Relaxed point defects in Ga2SiTe (I-42d)

Each is one defect in a periodic cell, named by the atoms that it adds and removes. Nearby atoms may have rearranged, and its site needn't be the most stable one. Unless it was free, the lattice is the bulk crystal's, which may come from another functional.

One interstitial I atom (Ga32ISi16Te16, net moment 0.5 μB), relaxed in r2SCAN+rVV10 with the lattice free:
65
Lattice="-11.8606 -0.0513 0.0495 -0.051 -11.8638 0.075 -11.9611 -11.9904 11.9864" pbc="T T T"
I -12.024 -1.326 1.151
Ga -4.833 -10.351 1.532
Ga -10.568 -10.177 1.462
Ga -7.11 -7.405 1.55
Ga -4.873 -4.511 1.495
Ga -7.195 -13.343 1.562
Ga -13.092 -7.425 1.559
Ga -10.716 -4.52 1.578
Ga -14.207 -14.39 2.639
Te -9.006 -11.888 3.022
Si -11.903 -8.919 3.017
Si -5.99 -8.902 3.032
Te -8.914 -5.977 3.01
Te -3.028 -5.965 3.024
Si -5.98 -2.987 2.975
Te -3.167 -11.755 3.13
Si -11.868 -3.341 3.33
Ga -7.502 -16.045 4.541
Ga -4.5 -13.718 4.516
Ga -7.463 -10.152 4.477
Ga -13.373 -10.114 4.519
Ga -10.389 -7.781 4.491
Ga -10.476 -13.703 4.607
Ga -16.35 -7.81 4.563
Ga -13.397 -16.354 4.861
Te -6.028 -17.823 6.044
Si -8.962 -14.879 6.04
Te -11.953 -11.921 6.032
Te -5.971 -11.913 5.959
Si -14.851 -8.981 6.031
Si -8.912 -8.949 5.962
Si -14.912 -14.951 6.096
Te -11.872 -18.018 6.243
Ga -7.677 -13.399 7.41
Ga -10.121 -10.423 7.424
Ga -7.808 -19.318 7.528
Ga -13.72 -13.444 7.541
Ga -16.068 -10.482 7.48
Ga -13.747 -19.398 7.624
Ga -16.121 -16.398 7.59
Ga -10.139 -16.331 7.567
Si -8.802 -11.871 8.809
Si -14.943 -11.974 8.995
Te -17.813 -8.98 8.966
Te -11.888 -8.966 8.953
Si -20.842 -17.888 9.072
Si -14.92 -17.877 9.054
Te -17.9 -14.94 9.05
Te -11.937 -14.866 9.051
Ga -10.246 -13.06 10.233
Ga -19.293 -10.758 10.445
Ga -13.477 -10.686 10.375
Ga -16.401 -19.071 10.536
Ga -10.486 -19.007 10.494
Ga -13.463 -16.686 10.536
Ga -16.437 -13.14 10.496
Ga -19.384 -16.713 10.571
Si -11.585 -23.322 11.551
Te -15.135 -15.061 11.949
Te -14.969 -20.871 12.033
Te -20.764 -20.778 11.989
Si -17.933 -17.973 12.01
Si -11.995 -17.89 12
Te -20.888 -14.945 12.003
Si -17.963 -23.841 12.062
